Relaxed structures from a DFT study of these cases:
- W in place of one Ru atom 0.2 Å below the Ru/Si-terminated CsCl-type RuSi(110) surface
- W in place of one Ru atom 2.2 Å below the Ru/Si-terminated CsCl-type RuSi(110) surface
- W in place of one Ru atom 4.2 Å below the Ru/Si-terminated CsCl-type RuSi(110) surface

They can include metastable forms, forms that only their symmetry keeps from distorting, and reference structures, such as a clean host or a free molecule. Many lattices were held, and may come from another functional. Learned potentials proposed many of the starting structures, and made any amorphous part.

A slab (35 Ru, 36 Si and 1 W atoms), relaxed in rev-vdW-DF2 with the first 24 atoms held:
72
Lattice="8.7915 0 0 -2.9305 8.2887 0 0 0 23.9" pbc="T T F"
Ru 4.396 0 5.5
Si 1.954 0.691 5.5
Ru -0.488 1.381 5.5
Si 5.861 2.072 5.5
Ru 3.419 2.763 5.5
Si 0.977 3.454 5.5
Ru -1.465 4.144 5.5
Si 4.884 4.835 5.5
Ru 2.442 5.526 5.5
Si 0 6.216 5.5
Ru -2.442 6.907 5.5
Si 3.907 7.598 5.5
Si 0 0 7.572
Ru 6.349 0.691 7.572
Si 3.907 1.381 7.572
Ru 1.465 2.072 7.572
Si -0.977 2.763 7.572
Ru 5.373 3.454 7.572
Si 2.93 4.144 7.572
Ru 0.488 4.835 7.572
Si -1.954 5.526 7.572
Ru 4.396 6.216 7.572
Si 1.954 6.907 7.572
Ru -0.489 7.598 7.572
Ru 4.399 0.002 9.631
Si 1.954 0.688 9.641
Ru 8.302 1.381 9.631
Si 5.861 2.072 9.646
Ru 3.42 2.764 9.631
Si 0.976 3.457 9.641
Ru 7.323 4.143 9.631
Si 4.884 4.835 9.645
Ru 2.444 5.528 9.629
Si 0 6.217 9.642
Ru 6.347 6.906 9.629
Si 3.908 7.598 9.645
Si 8.788 0.002 11.731
Ru 6.35 0.692 11.71
Si 3.906 1.386 11.734
Ru 1.465 2.072 11.686
Si 7.816 2.757 11.734
Ru 5.372 3.453 11.71
Si 2.934 4.142 11.731
Ru 0.491 4.833 11.691
Si -1.95 5.527 11.729
Ru 4.395 6.216 11.702
Si 1.95 6.905 11.729
Ru -0.491 7.6 11.691
Ru -0.465 1.389 13.747
Ru 3.395 2.754 13.746
Ru -1.454 4.151 13.732
Ru 2.435 5.526 13.733
Ru -2.435 6.906 13.731
Ru 1.453 8.28 13.732
Si 1.955 0.682 13.812
Si 5.861 2.071 13.833
Si 0.976 3.462 13.812
Si 4.881 4.83 13.827
Si 0 6.216 13.835
Si 3.91 7.602 13.827
Ru 6.313 0.669 15.763
Ru 5.409 3.473 15.763
Ru 0.502 4.823 15.77
Ru 4.396 6.216 15.759
Ru -0.503 7.608 15.77
W 1.466 2.071 15.914
Si -1.934 5.541 15.941
Si 1.934 6.89 15.941
Si 3.947 1.399 15.979
Si 7.776 2.742 15.979
Si 2.975 4.174 15.992
Si 5.816 8.26 15.992

A slab (35 Ru, 36 Si and 1 W atoms), relaxed in rev-vdW-DF2 with the first 24 atoms held:
72
Lattice="8.7915 0 0 -2.9305 8.2887 0 0 0 23.9" pbc="T T F"
Ru 4.396 0 5.5
Si 1.954 0.691 5.5
Ru -0.488 1.381 5.5
Si 5.861 2.072 5.5
Ru 3.419 2.763 5.5
Si 0.977 3.454 5.5
Ru -1.465 4.144 5.5
Si 4.884 4.835 5.5
Ru 2.442 5.526 5.5
Si 0 6.216 5.5
Ru -2.442 6.907 5.5
Si 3.907 7.598 5.5
Si 0 0 7.572
Ru 6.349 0.691 7.572
Si 3.907 1.381 7.572
Ru 1.465 2.072 7.572
Si -0.977 2.763 7.572
Ru 5.373 3.454 7.572
Si 2.93 4.144 7.572
Ru 0.488 4.835 7.572
Si -1.954 5.526 7.572
Ru 4.396 6.216 7.572
Si 1.954 6.907 7.572
Ru -0.489 7.598 7.572
Ru 4.396 0 9.628
Ru 8.299 1.381 9.634
Ru 3.398 2.755 9.613
Ru -1.465 4.144 9.622
Ru 2.464 5.534 9.613
Ru -2.438 6.908 9.635
Si 1.952 0.69 9.65
Si 5.853 2.073 9.653
Si 0.98 3.459 9.652
Si 4.882 4.83 9.652
Si 0.009 6.215 9.653
Si 3.909 7.598 9.65
Si 0 0 11.749
Ru 6.348 0.683 11.701
Si 3.907 1.386 11.729
Ru 1.461 2.064 11.7
Si 7.817 2.747 11.707
Ru 5.328 3.437 11.67
Si 2.931 4.144 11.73
Ru 0.534 4.851 11.67
Si -1.956 5.541 11.707
Ru 4.4 6.223 11.7
Si 1.955 6.902 11.729
Ru -0.486 7.605 11.701
Ru 4.396 0 13.741
Ru 3.398 2.755 13.747
W -1.465 4.145 13.728
Ru 2.463 5.533 13.747
Ru 8.307 1.36 13.764
Ru -2.446 6.929 13.765
Si 1.946 0.688 13.853
Si 5.841 2.057 13.858
Si 0.994 3.453 13.862
Si 4.867 4.835 13.862
Si 0.02 6.231 13.858
Si 3.916 7.6 13.853
Ru 6.342 0.688 15.797
Ru 1.462 2.068 15.803
Ru 5.338 3.436 15.823
Ru 0.523 4.852 15.823
Ru 4.399 6.219 15.804
Ru -0.48 7.601 15.797
Si 0 0 15.927
Si 3.903 1.367 15.963
Si -0.981 2.783 15.976
Si 2.931 4.144 15.95
Si 6.842 5.505 15.976
Si 1.959 6.921 15.964

A slab (35 Ru, 36 Si and 1 W atoms), relaxed in rev-vdW-DF2 with the first 24 atoms held:
72
Lattice="8.7915 0 0 -2.9305 8.2887 0 0 0 23.9" pbc="T T F"
Ru 4.396 0 5.5
Si 1.954 0.691 5.5
Ru -0.488 1.381 5.5
Si 5.861 2.072 5.5
Ru 3.419 2.763 5.5
Si 0.977 3.454 5.5
Ru -1.465 4.144 5.5
Si 4.884 4.835 5.5
Ru 2.442 5.526 5.5
Si 0 6.216 5.5
Ru -2.442 6.907 5.5
Si 3.907 7.598 5.5
Si 0 0 7.572
Ru 6.349 0.691 7.572
Si 3.907 1.381 7.572
Ru 1.465 2.072 7.572
Si -0.977 2.763 7.572
Ru 5.373 3.454 7.572
Si 2.93 4.144 7.572
Ru 0.488 4.835 7.572
Si -1.954 5.526 7.572
Ru 4.396 6.216 7.572
Si 1.954 6.907 7.572
Ru -0.489 7.598 7.572
Ru 4.413 0.006 9.607
Ru 8.297 1.384 9.625
Ru 3.424 2.772 9.625
Ru 7.321 4.135 9.625
Ru 2.448 5.523 9.625
Ru 6.332 6.901 9.608
Si 1.955 0.692 9.655
Si 5.858 2.067 9.654
Si 0.977 3.453 9.66
Si 4.887 4.84 9.654
Si -0.001 6.215 9.655
Si 3.907 7.598 9.655
Si 8.779 0 11.74
Ru 6.361 0.693 11.707
Si 3.919 1.391 11.738
Ru 1.458 2.103 11.697
Si -0.968 2.765 11.737
Ru 5.372 3.453 11.705
Si 2.922 4.141 11.737
Ru 0.495 4.803 11.697
Si 6.826 5.515 11.738
Ru 4.384 6.214 11.707
Si 1.966 6.905 11.74
W -0.488 7.598 11.788
Ru 8.3 1.385 13.748
Ru 2.446 5.519 13.748
Ru 4.47 0.024 13.816
Ru 3.43 2.77 13.751
Si 0.977 3.452 13.827
Ru 7.316 4.134 13.75
Ru 6.276 6.88 13.816
Si 1.956 0.69 13.878
Si 5.873 2.07 13.869
Si 4.872 4.835 13.869
Si -0.002 6.215 13.877
Si 3.908 7.596 13.885
Ru 6.415 0.712 15.841
Ru 1.472 2.077 15.78
Ru 5.373 3.453 15.802
Ru 0.481 4.828 15.78
Ru 4.33 6.192 15.84
Ru -0.489 7.596 15.82
Si 3.925 1.37 15.955
Si -0.966 2.781 15.962
Si 2.92 4.125 15.962
Si 6.82 5.535 15.955
Si 1.941 6.934 15.964
Si -2.919 8.259 15.964
